Relaxed structures from a DFT study of Be on In's site at the P core of the 30° Shockley partial in InP (F-43m)

They can include metastable forms and reference structures, such as a clean host or a free molecule. Learned potentials proposed many of the starting structures, and made any amorphous part.

Carriers that the clean core traps (288 In and 288 P atoms, charge -2), relaxed in r2SCAN:
576
Lattice="22.3452 -20.4671 0.9988 21.172 20.4671 -0.9253 0 0 16.707" pbc="T T T"
P 13.01 9.792 -0.404
In 27.555 7.233 -0.254
P 27.524 9.788 -0.253
In 15.437 10.632 -0.273
In 29.918 10.678 -0.341
P 17.896 6.385 -0.228
P 25.149 6.379 -0.193
In 20.313 7.227 -0.191
P 20.291 9.785 -0.204
In 22.705 10.637 -0.199
P 15.468 13.195 -0.244
P 22.713 13.193 -0.157
In 17.893 14.043 -0.165
In 25.124 14.056 -0.195
In 25.219 3.824 -0.135
P 17.963 16.6 -0.068
P 25.161 16.607 -0.107
In 22.938 0.415 0.022
In 20.39 17.468 -0.043
P 13.345 -0.43 0.07
In 13.468 -2.977 0.249
In 27.995 -2.981 0.234
P 30.53 -7.234 0.393
In 11.146 -6.401 0.44
P 11.104 -3.873 0.423
P 32.974 -3.743 0.37
In 32.949 -6.325 0.486
P 8.742 -7.252 0.623
In 6.393 -2.966 0.753
In 35.415 -2.929 0.854
P 6.517 -0.419 0.947
In 4.16 0.439 0.976
P 42.939 -0.442 1.131
In 40.555 0.425 1.186
P 35.615 -0.396 1.288
P 4.426 2.992 1.26
In 6.892 3.79 1.345
P 6.933 6.366 1.442
In 35.926 3.887 1.523
P 35.972 6.438 1.559
In 9.368 7.194 1.619
P 11.882 2.921 1.74
P 33.52 3.128 1.692
In 31.149 7.304 1.703
P 31.13 9.848 1.73
In 11.796 10.669 1.666
P 9.793 -0.559 1.773
In 14.281 3.813 1.846
P 14.245 6.38 1.765
P 28.766 6.393 1.829
P 16.657 9.787 1.826
In 26.316 10.637 1.842
In 28.827 3.833 1.889
P 21.526 6.375 1.904
In 16.665 7.225 1.85
In 23.936 7.226 1.895
P 23.907 9.781 1.887
In 19.077 10.635 1.883
P 19.099 13.194 1.925
P 26.309 13.187 1.883
In 21.517 14.051 1.941
P 31.262 -0.455 1.978
P 19.179 2.975 1.95
P 26.429 2.971 1.957
In 21.59 3.818 1.967
P 21.579 16.608 2.038
In 23.999 17.48 2.004
P 16.895 -0.421 2.133
P 24.177 -0.443 2.105
In 19.301 0.421 2.108
In 26.575 0.417 2.069
In 12.062 0.37 2.152
P 19.527 -17.482 2.306
In 21.939 -16.622 2.264
P 22.009 -14.062 2.344
P 19.584 -7.237 2.348
In 21.994 -6.393 2.336
P 21.928 -3.839 2.254
In 17.061 -2.973 2.272
In 24.34 -2.995 2.267
In 33.504 0.662 2.335
In 17.202 -13.189 2.399
In 24.429 -13.214 2.355
P 24.448 -10.653 2.377
P 17.204 -10.636 2.42
In 19.611 -9.792 2.375
In 26.873 -9.817 2.425
P 26.859 -7.255 2.386
In 14.731 -6.372 2.423
P 14.663 -3.82 2.359
P 29.232 -3.842 2.355
In 31.651 -2.953 2.394
In 12.362 -9.765 2.542
In 29.28 -6.401 2.461
In 9.915 -2.941 2.525
P 31.73 -10.69 2.566
P 12.326 -7.211 2.554
P 34.163 -7.219 2.603
In 7.538 -6.413 2.726
In 36.598 -6.4 2.832
P 7.552 -3.881 2.811
P 36.657 -3.84 2.925
In 39.107 -3.01 3.027
P 3.008 -0.427 3.095
In 7.88 0.399 3.054
In 0.616 0.43 3.166
P 39.362 -0.461 3.255
In 36.974 0.372 3.36
P 8.11 2.948 3.464
P 37.098 2.956 3.574
P 10.584 6.314 3.739
In 34.771 7.288 3.654
In 10.57 3.721 3.758
In 32.38 3.993 3.806
P 32.345 6.521 3.795
In 12.999 7.209 3.834
P 13.008 9.787 3.775
In 29.927 10.67 3.835
In 27.557 7.242 3.919
P 27.526 9.795 3.922
In 15.432 10.636 3.904
P 15.459 13.201 3.932
P 15.525 2.969 3.968
P 30.037 2.97 3.963
In 17.944 3.815 4.025
In 25.216 3.823 4.037
P 17.889 6.374 3.951
P 25.153 6.38 3.98
In 20.306 7.222 3.987
P 20.289 9.78 3.973
In 22.703 10.636 3.979
P 22.716 13.193 4.021
In 17.886 14.044 4.015
In 25.128 14.056 3.986
In 30.122 0.39 4.104
P 22.815 2.969 4.061
P 17.95 16.602 4.12
P 25.178 16.613 4.08
In 20.377 17.468 4.135
P 27.734 -0.453 4.193
P 20.565 -0.437 4.18
In 15.644 0.416 4.214
In 22.961 0.415 4.176
P 23.138 -17.475 4.347
P 18.303 -3.836 4.349
In 20.704 -2.988 4.33
P 13.225 -0.428 4.338
In 18.318 -16.63 4.403
In 25.568 -16.624 4.351
P 25.636 -14.061 4.446
In 20.802 -13.212 4.436
P 23.211 -7.247 4.431
In 18.368 -6.388 4.432
P 25.566 -3.852 4.373
In 27.983 -2.996 4.417
P 18.392 -14.067 4.473
In 28.067 -13.225 4.516
P 20.817 -10.651 4.46
P 28.095 -10.656 4.527
In 15.996 -9.788 4.512
In 23.232 -9.805 4.461
P 15.965 -7.238 4.489
In 25.631 -6.409 4.463
P 32.987 -3.731 4.544
In 13.453 -2.974 4.456
P 13.592 -10.635 4.595
In 30.522 -9.804 4.634
P 30.533 -7.227 4.57
In 11.114 -6.344 4.656
In 32.952 -6.316 4.661
P 11.046 -3.775 4.679
P 8.733 -7.253 4.805
In 6.425 -3.001 4.936
In 35.453 -2.971 5.024
P 6.658 -0.444 5.144
In 33.586 0.656 5.132
In 4.253 0.43 5.185
P 42.898 -0.439 5.302
In 40.506 0.426 5.379
P 4.434 2.989 5.442
P 35.828 -0.472 5.49
In 6.878 3.826 5.527
P 6.929 6.389 5.621
In 35.951 3.896 5.674
P 35.978 6.444 5.726
In 9.367 7.2 5.798
In 11.795 10.671 5.842
P 11.832 2.881 5.932
P 33.563 3.107 5.863
P 14.229 6.355 5.946
In 31.141 7.303 5.903
P 31.129 9.842 5.915
In 14.262 3.783 6.03
In 28.815 3.833 6.03
P 28.759 6.392 6.001
In 16.653 7.211 6.026
P 16.65 9.775 5.999
In 26.315 10.629 6.021
P 19.194 2.975 6.122
P 26.42 2.97 6.129
In 21.602 3.821 6.142
P 21.53 6.377 6.079
In 23.94 7.224 6.068
P 23.906 9.779 6.064
In 19.071 10.625 6.059
P 19.096 13.185 6.098
P 26.303 13.18 6.068
In 21.513 14.046 6.116
P 31.465 -0.383 6.182
P 21.572 16.604 6.209
In 23.987 17.479 6.182
P 16.978 -0.438 6.253
P 24.151 -0.449 6.285
In 19.364 0.423 6.254
In 26.538 0.415 6.265
In 21.931 -16.621 6.441
P 21.925 -3.841 6.43
In 17.097 -2.989 6.434
In 24.336 -2.999 6.444
P 19.515 -17.48 6.482
P 22.005 -14.06 6.52
In 24.425 -13.209 6.532
In 19.612 -9.792 6.55
P 19.582 -7.238 6.523
In 21.993 -6.395 6.512
P 14.711 -3.862 6.503
P 29.257 -3.818 6.53
In 12.093 0.38 6.531
In 17.208 -13.188 6.57
P 17.204 -10.636 6.594
P 24.449 -10.648 6.555
In 26.874 -9.809 6.608
P 26.867 -7.244 6.565
In 14.757 -6.411 6.585
In 29.29 -6.383 6.638
In 31.679 -2.908 6.57
P 31.729 -10.687 6.744
In 12.378 -9.825 6.691
P 12.363 -7.284 6.675
P 34.16 -7.219 6.779
In 7.535 -6.439 6.918
In 9.932 -3.1 6.909
In 36.595 -6.404 7.02
P 7.527 -3.899 7.027
P 36.643 -3.845 7.13
In 39.083 -2.993 7.211
P 2.991 -0.427 7.244
In 0.604 0.434 7.311
In 7.662 0.426 7.35
P 39.3 -0.44 7.46
In 36.912 0.456 7.606
P 8.087 2.956 7.633
P 9.938 -0.636 7.769
P 37.095 3.012 7.762
In 34.767 7.265 7.832
P 10.575 6.312 7.916
In 10.564 3.722 7.965
In 32.362 3.902 7.955
P 32.353 6.453 7.962
In 12.994 7.207 8.014
P 13.005 9.785 7.95
In 29.914 10.651 8.018
P 15.558 2.972 8.137
P 29.996 2.999 8.13
P 17.897 6.386 8.126
In 27.553 7.224 8.1
P 27.519 9.777 8.101
In 15.432 10.627 8.081
P 15.463 13.19 8.108
In 30.172 0.451 8.211
P 22.82 2.968 8.24
In 17.967 3.831 8.194
In 25.222 3.821 8.217
P 25.148 6.376 8.159
In 20.314 7.227 8.162
P 20.288 9.783 8.15
In 22.702 10.633 8.156
P 22.705 13.188 8.2
In 17.888 14.04 8.187
In 25.115 14.045 8.169
P 27.779 -0.437 8.341
P 17.954 16.597 8.283
P 25.14 16.596 8.262
In 20.377 17.467 8.309
P 20.562 -0.435 8.367
In 15.858 0.432 8.357
In 22.956 0.414 8.364
P 23.134 -17.474 8.522
In 25.563 -16.622 8.532
P 18.31 -3.84 8.53
P 25.574 -3.842 8.549
In 20.709 -2.987 8.508
P 13.527 -0.491 8.452
In 18.328 -16.616 8.586
P 25.633 -14.06 8.621
In 20.802 -13.205 8.614
P 20.817 -10.645 8.638
In 23.233 -9.8 8.639
P 23.213 -7.241 8.608
In 18.369 -6.394 8.611
In 25.633 -6.401 8.64
In 13.549 -3.045 8.618
In 27.993 -2.982 8.587
P 18.391 -14.055 8.653
In 28.066 -13.232 8.709
P 28.093 -10.662 8.71
In 15.991 -9.802 8.692
P 15.968 -7.251 8.671
P 30.528 -7.23 8.749
P 32.973 -3.741 8.724
P 13.587 -10.654 8.776
In 30.518 -9.806 8.813
In 11.184 -6.568 8.816
In 32.948 -6.322 8.839
P 11.229 -4.059 8.833
P 8.742 -7.279 8.986
In 6.365 -2.99 9.136
In 35.414 -2.926 9.206
P 6.436 -0.443 9.382
In 4.094 0.448 9.398
P 42.921 -0.441 9.463
In 40.54 0.429 9.527
P 35.615 -0.394 9.637
P 4.412 2.995 9.63
In 6.88 3.787 9.734
P 6.928 6.361 9.809
In 35.925 3.887 9.876
P 35.969 6.437 9.915
P 9.995 -0.657 10.023
P 33.519 3.127 10.046
In 9.362 7.193 9.983
In 11.793 10.668 10.02
P 11.898 2.906 10.087
P 14.247 6.377 10.118
In 31.146 7.286 10.058
P 31.134 9.826 10.087
In 14.303 3.812 10.2
In 28.825 3.826 10.243
P 28.763 6.384 10.183
In 16.668 7.224 10.205
In 23.943 7.229 10.248
P 16.654 9.785 10.179
P 23.911 9.784 10.24
In 19.074 10.632 10.237
In 26.32 10.637 10.197
P 26.318 13.188 10.239
P 31.259 -0.455 10.333
P 19.198 2.979 10.3
P 26.427 2.968 10.311
In 21.604 3.826 10.318
P 21.533 6.381 10.256
P 19.09 13.19 10.278
In 21.506 14.045 10.297
In 26.573 0.414 10.425
P 21.553 16.6 10.392
In 23.966 17.472 10.369
P 17.006 -0.434 10.478
P 24.175 -0.443 10.461
In 12.271 0.381 10.479
In 19.384 0.429 10.458
In 21.932 -16.617 10.619
P 21.928 -3.837 10.61
In 17.119 -2.987 10.623
In 24.34 -2.995 10.621
P 19.52 -17.479 10.659
P 22.003 -14.057 10.697
In 24.423 -13.212 10.711
P 24.444 -10.65 10.732
In 19.609 -9.792 10.729
P 26.856 -7.254 10.744
P 19.582 -7.237 10.704
In 21.993 -6.392 10.69
P 14.741 -3.87 10.713
P 29.229 -3.841 10.71
In 31.649 -2.952 10.748
In 33.504 0.661 10.689
In 17.2 -13.191 10.753
P 17.201 -10.638 10.777
In 26.869 -9.817 10.789
In 14.767 -6.418 10.773
In 29.277 -6.4 10.817
P 31.727 -10.692 10.92
In 12.39 -9.857 10.896
P 12.389 -7.325 10.907
In 9.998 -3.117 10.853
P 34.161 -7.221 10.955
In 7.55 -6.412 11.091
In 36.595 -6.401 11.184
P 7.573 -3.87 11.175
P 36.653 -3.84 11.278
In 39.1 -3.009 11.38
In 7.891 0.326 11.421
P 2.908 -0.437 11.459
In 0.543 0.439 11.518
P 39.357 -0.459 11.603
In 36.97 0.374 11.712
P 8.161 2.887 11.798
P 37.093 2.958 11.93
In 34.775 7.275 12.023
In 10.613 3.706 12.135
P 10.59 6.303 12.085
P 13.007 9.787 12.127
In 32.379 3.989 12.162
P 32.345 6.516 12.152
In 13.001 7.21 12.189
In 29.927 10.663 12.188
P 15.554 2.976 12.317
P 30.035 2.968 12.32
P 17.899 6.384 12.303
P 25.154 6.38 12.335
In 20.315 7.227 12.34
In 27.558 7.24 12.274
P 20.292 9.784 12.326
P 27.526 9.791 12.276
In 15.431 10.636 12.258
In 22.706 10.636 12.333
P 15.455 13.201 12.286
In 25.126 14.055 12.34
P 22.817 2.971 12.417
In 17.965 3.826 12.373
In 25.217 3.824 12.392
P 22.715 13.191 12.373
In 17.881 14.043 12.37
P 25.171 16.605 12.423
In 15.759 0.426 12.53
In 22.971 0.418 12.542
In 30.12 0.388 12.461
P 17.94 16.6 12.475
In 20.364 17.467 12.493
P 13.391 -0.451 12.61
P 27.73 -0.453 12.551
P 20.578 -0.433 12.561
P 23.124 -17.471 12.704
In 25.557 -16.618 12.722
P 18.317 -3.835 12.724
P 25.562 -3.849 12.731
In 20.715 -2.985 12.693
In 18.313 -16.627 12.758
P 18.387 -14.063 12.831
P 25.63 -14.057 12.802
In 20.797 -13.208 12.792
P 20.811 -10.647 12.817
In 23.227 -9.802 12.817
P 23.207 -7.243 12.788
In 18.373 -6.389 12.795
In 25.627 -6.406 12.82
In 13.503 -3.005 12.774
In 27.981 -2.996 12.773
In 28.069 -13.242 12.892
P 28.095 -10.669 12.886
In 15.998 -9.793 12.877
P 15.973 -7.243 12.865
P 30.531 -7.229 12.924
P 32.986 -3.732 12.898
P 13.6 -10.652 12.98
In 30.52 -9.807 12.991
In 11.163 -6.443 12.974
In 32.951 -6.317 13.015
P 11.144 -3.911 12.965
P 8.75 -7.263 13.157
In 6.403 -2.955 13.292
In 35.453 -2.972 13.379
P 6.553 -0.42 13.49
In 4.187 0.423 13.516
In 33.588 0.654 13.488
P 42.867 -0.44 13.666
In 40.483 0.427 13.738
P 35.831 -0.473 13.845
P 4.435 2.98 13.793
In 6.916 3.734 13.893
In 35.95 3.897 14.036
P 6.942 6.326 13.973
P 35.978 6.445 14.099
In 9.367 7.184 14.149
P 9.803 -0.584 14.177
P 33.562 3.105 14.22
In 11.793 10.667 14.195
P 11.891 2.906 14.275
P 14.247 6.376 14.295
In 31.142 7.307 14.259
P 31.131 9.847 14.27
In 14.289 3.807 14.379
In 28.815 3.836 14.386
P 21.533 6.379 14.434
P 28.76 6.394 14.357
In 16.666 7.225 14.379
In 23.943 7.228 14.423
P 16.656 9.786 14.352
P 23.912 9.783 14.417
In 19.077 10.631 14.412
In 26.32 10.639 14.374
P 26.317 13.189 14.414
P 31.466 -0.383 14.536
P 19.193 2.979 14.48
P 26.419 2.971 14.485
In 21.602 3.823 14.498
P 19.098 13.189 14.451
In 21.514 14.048 14.468
In 23.988 17.477 14.527
P 16.961 -0.426 14.641
In 19.351 0.427 14.629
In 26.536 0.417 14.625
P 21.571 16.603 14.559
P 24.148 -0.446 14.654
In 12.066 0.346 14.67
P 19.507 -17.48 14.837
In 21.921 -16.617 14.797
P 21.923 -3.838 14.797
In 17.087 -2.979 14.797
In 24.334 -2.996 14.804
P 22.001 -14.057 14.874
In 17.207 -13.185 14.932
In 24.421 -13.207 14.888
P 24.448 -10.645 14.907
In 19.61 -9.789 14.911
P 19.58 -7.234 14.89
P 26.867 -7.245 14.918
In 14.75 -6.387 14.948
In 21.99 -6.393 14.873
P 14.7 -3.838 14.879
P 29.257 -3.819 14.884
In 31.679 -2.909 14.925
P 17.202 -10.632 14.963
In 26.874 -9.809 14.961
In 29.29 -6.384 14.992
In 9.937 -2.945 15.049
P 31.729 -10.699 15.094
In 12.377 -9.806 15.069
P 12.36 -7.266 15.064
P 34.159 -7.222 15.132
In 7.546 -6.401 15.259
P 7.56 -3.868 15.349
In 36.593 -6.405 15.375
P 36.643 -3.846 15.486
In 39.083 -2.995 15.57
P 2.958 -0.431 15.59
In 7.988 0.315 15.68
In 0.585 0.436 15.669
P 39.301 -0.442 15.829
In 36.913 0.453 15.966
P 8.149 2.901 16.006
P 37.096 3.008 16.119
In 34.762 7.287 16.198
In 10.592 3.725 16.303
In 32.364 3.909 16.31
P 10.59 6.318 16.264
P 32.354 6.461 16.318
In 13.002 7.215 16.363
P 15.545 2.979 16.495
P 29.999 3.002 16.484
In 30.175 0.455 16.565
P 22.815 2.969 16.598
In 17.954 3.827 16.55
P 20.537 -0.432 16.744
P 27.783 -0.436 16.696
In 15.718 0.425 16.703
P 23.135 -17.472 16.87
In 18.328 -16.618 16.943
In 25.568 -16.621 16.876
P 18.288 -3.828 16.901
P 25.577 -3.842 16.904
In 20.693 -2.984 16.871
P 18.394 -14.057 17.009
P 25.636 -14.059 16.97
In 20.803 -13.206 16.971
In 28.076 -13.245 17.043
P 20.82 -10.646 16.993
In 23.235 -9.8 16.994
P 15.951 -7.228 17.042
P 23.216 -7.242 16.963
In 18.357 -6.382 16.974
In 25.635 -6.4 16.993
P 28.097 -10.671 17.054
In 15.984 -9.781 17.054
P 13.578 -10.626 17.156
In 30.521 -9.811 17.162
